Relaxed structures from a DFT study of the etch step *Ti + *OH + HBr(g) → *Ti-Br + H2O(g) (HBr turning OH into H2O) on TiN(111), with a full layer of O in the places of the next N, and H on one O in three

They can include metastable forms and reference structures, such as a clean host or a free molecule. Learned potentials proposed many of the starting structures, and made any amorphous part.

A slab (BrH3N36O23Ti48), relaxed in r2SCAN+rVV10 with the first 48 atoms held:
111
Lattice="10.3475 0 0 -5.1737 8.9612 0 0 0 25" pbc="T T F"
O 1.72 0 6
O 6.9 0 6
O -0.86 1.49 6
O 4.31 1.49 6
O 1.72 2.99 6
O 6.9 2.99 6
O -0.86 4.48 6
O 4.31 4.48 6
O 1.72 5.97 6
O 6.897 5.97 6
O -0.86 7.47 6
O 4.31 7.47 6
Ti 3.45 0 6.95
Ti 8.62 0 6.95
Ti 0.86 1.49 6.95
Ti 6.04 1.49 6.95
Ti -1.72 2.99 6.95
Ti 3.45 2.99 6.95
Ti 0.86 4.48 6.95
Ti 6.04 4.48 6.95
Ti -1.72 5.97 6.95
Ti 3.45 5.97 6.95
Ti -4.31 7.47 6.95
Ti 0.86 7.47 6.95
N 0 0 8.17
N 5.17 0 8.17
N 2.59 1.49 8.17
N 7.76 1.49 8.17
N 0 2.99 8.17
N 5.17 2.99 8.17
N 2.59 4.48 8.17
N 7.757 4.48 8.17
N 0 5.97 8.17
N 5.17 5.97 8.17
N -2.59 7.47 8.17
N 2.59 7.47 8.17
Ti 1.72 0 9.39
Ti 6.9 0 9.39
Ti -0.86 1.49 9.39
Ti 4.31 1.49 9.39
Ti 1.72 2.99 9.39
Ti 6.9 2.99 9.39
Ti -0.86 4.48 9.39
Ti 4.31 4.48 9.39
Ti 1.72 5.97 9.39
Ti 6.897 5.97 9.39
Ti -0.86 7.47 9.39
Ti 4.31 7.47 9.39
N 0.861 1.494 10.611
N 6.03 1.493 10.611
N -1.722 2.991 10.612
N 3.451 2.981 10.612
N 0.856 4.479 10.613
N 6.034 4.478 10.611
N -1.73 5.981 10.617
N 3.45 5.978 10.612
N -4.304 7.466 10.617
N 0.863 7.467 10.611
N -1.73 8.952 10.617
N 3.451 8.955 10.613
Ti 2.583 1.485 11.844
Ti 7.758 1.492 11.816
Ti 0.003 2.98 11.833
Ti 5.178 2.992 11.833
Ti -2.591 4.487 11.847
Ti 2.586 4.478 11.818
Ti -0.007 5.979 11.845
Ti 5.181 5.974 11.845
Ti 2.578 7.466 11.833
Ti -5.166 8.957 11.846
Ti -0.006 8.953 11.846
Ti -2.587 7.468 11.861
N -0.856 1.503 13.06
N 4.315 1.5 13.061
N 1.708 2.983 13.06
N 6.883 2.987 13.06
N -0.858 4.469 13.062
N 4.319 4.467 13.06
N -3.442 5.988 13.085
N 1.729 5.985 13.06
N -0.881 7.466 13.085
N 4.299 7.466 13.062
N -3.441 8.944 13.085
N 1.73 8.946 13.06
Ti 8.655 0.069 14.24
Ti 6.08 1.428 14.238
Ti 3.37 2.992 14.238
Ti 8.543 2.979 14.239
Ti 0.906 4.543 14.24
Ti 3.481 5.901 14.239
Ti 3.49 0.072 14.274
Ti 0.902 1.422 14.259
Ti 6.074 4.547 14.26
Ti -1.683 5.898 14.273
Ti 0.781 7.466 14.259
Ti 5.949 7.465 14.273
O 5.212 0.015 15.257
O 10.31 0.023 15.256
O 2.581 1.534 15.257
O 7.759 1.49 15.255
O 7.754 4.434 15.257
O 2.585 4.478 15.255
O 5.136 5.945 15.257
O 0.039 5.954 15.257
O -0.004 2.988 15.376
O 5.17 2.981 15.377
O 2.59 7.465 15.377
Br -2.589 7.464 16.211
H -0.007 2.99 16.339
H 5.166 2.975 16.34
H 2.594 7.464 16.34
